Relaxed crystal structures

Ta2Se (P4/ncc), relaxed in r2SCAN+rVV10:
{"group": "P4/ncc", "origin": 2, "cell": {"a": 7.518, "c": 20.805}, "sites": [["Ta", "4c", 0.25, 0.25, 0.0373], ["Ta", "16g", 0.6501, 0.45, 0.0365], ["Ta", "4c", 0.25, 0.25, 0.8862], ["Ta", "16g", 0.6503, 0.4511, 0.8851], ["Se", "4c", 0.25, 0.25, 0.1758], ["Se", "16g", 0.6513, 0.4504, 0.1731]]}

Ta5Se2 (P4/mnc), relaxed in r2SCAN+rVV10:
{"group": "P4/mnc", "cell": {"a": 7.489, "c": 24.246}, "sites": [["Ta", "2a", 0, 0, 0], ["Ta", "8h", 0.4002, 0.2005, 0], ["Ta", "4e", 0, 0, 0.4336], ["Ta", "16i", 0.9001, 0.6997, 0.0658], ["Ta", "4e", 0, 0, 0.132], ["Ta", "16i", 0.4002, 0.201, 0.1329], ["Se", "4e", 0, 0, 0.3144], ["Se", "16i", 0.9011, 0.7003, 0.1836]]}

Ta15Se28 (P321), relaxed in r2SCAN+rVV10:
{"group": "P321", "cell": {"a": 9.116, "c": 13.266}, "sites": [["Ta", "1a", 0, 0, 0], ["Ta", "2c", 0, 0, 0.2516], ["Ta", "6g", 0.4375, 0.1505, 0.2491], ["Ta", "6g", 0.5666, 0.8618, 0.2507], ["Se", "2d", "1/3", "2/3", 0.1243], ["Se", "6g", 0.05, 0.2397, 0.1246], ["Se", "6g", 0.4765, 0.3813, 0.1221], ["Se", "2d", "1/3", "2/3", 0.3772], ["Se", "6g", 0.0482, 0.2409, 0.3716], ["Se", "6g", 0.4771, 0.3809, 0.3772]]}

Ta4CoSe2 (I4/mmm), relaxed in r2SCAN+rVV10:
{"group": "I4/mmm", "cell": {"a": 3.311, "c": 22.746}, "sites": [["Co", "2a", 0, 0, 0], ["Ta", "4e", 0, 0, 0.1347], ["Ta", "4e", 0, 0, 0.4379], ["Se", "4e", 0, 0, 0.3107]]}

Ta3Se (P4/ncc), relaxed in r2SCAN+rVV10:
{"group": "P4/ncc", "origin": 2, "cell": {"a": 7.479, "c": 27.522}, "sites": [["Ta", "4c", 0.25, 0.25, 0.0878], ["Ta", "16g", 0.65, 0.4498, 0.0875], ["Ta", "4c", 0.25, 0.25, 0.97], ["Ta", "16g", 0.65, 0.4501, 0.9699], ["Ta", "4c", 0.25, 0.25, 0.8538], ["Ta", "16g", 0.6501, 0.4506, 0.8534], ["Se", "4c", 0.25, 0.25, 0.1928], ["Se", "16g", 0.6511, 0.4505, 0.1914]]}

Ta3Se (P4/nmm), relaxed in r2SCAN+rVV10:
{"group": "P4/nmm", "origin": 2, "cell": {"a": 3.347, "c": 13.363}, "sites": [["Ta", "2c", 0.25, 0.25, 0.062], ["Ta", "2c", 0.25, 0.25, 0.3022], ["Ta", "2c", 0.25, 0.25, 0.8199], ["Se", "2c", 0.25, 0.25, 0.6058]]}

Ta3Se (P42/nbc), relaxed in r2SCAN+rVV10:
{"group": "P4_2/nbc", "origin": 2, "cell": {"a": 10.333, "c": 5.098}, "sites": [["Ta", "8h", 0.6005, 0.25, 0], ["Ta", "8j", 0.0494, 0.0494, 0.25], ["Ta", "8j", 0.6583, 0.6583, 0.25], ["Se", "8i", 0.541, 0.25, 0.5]]}
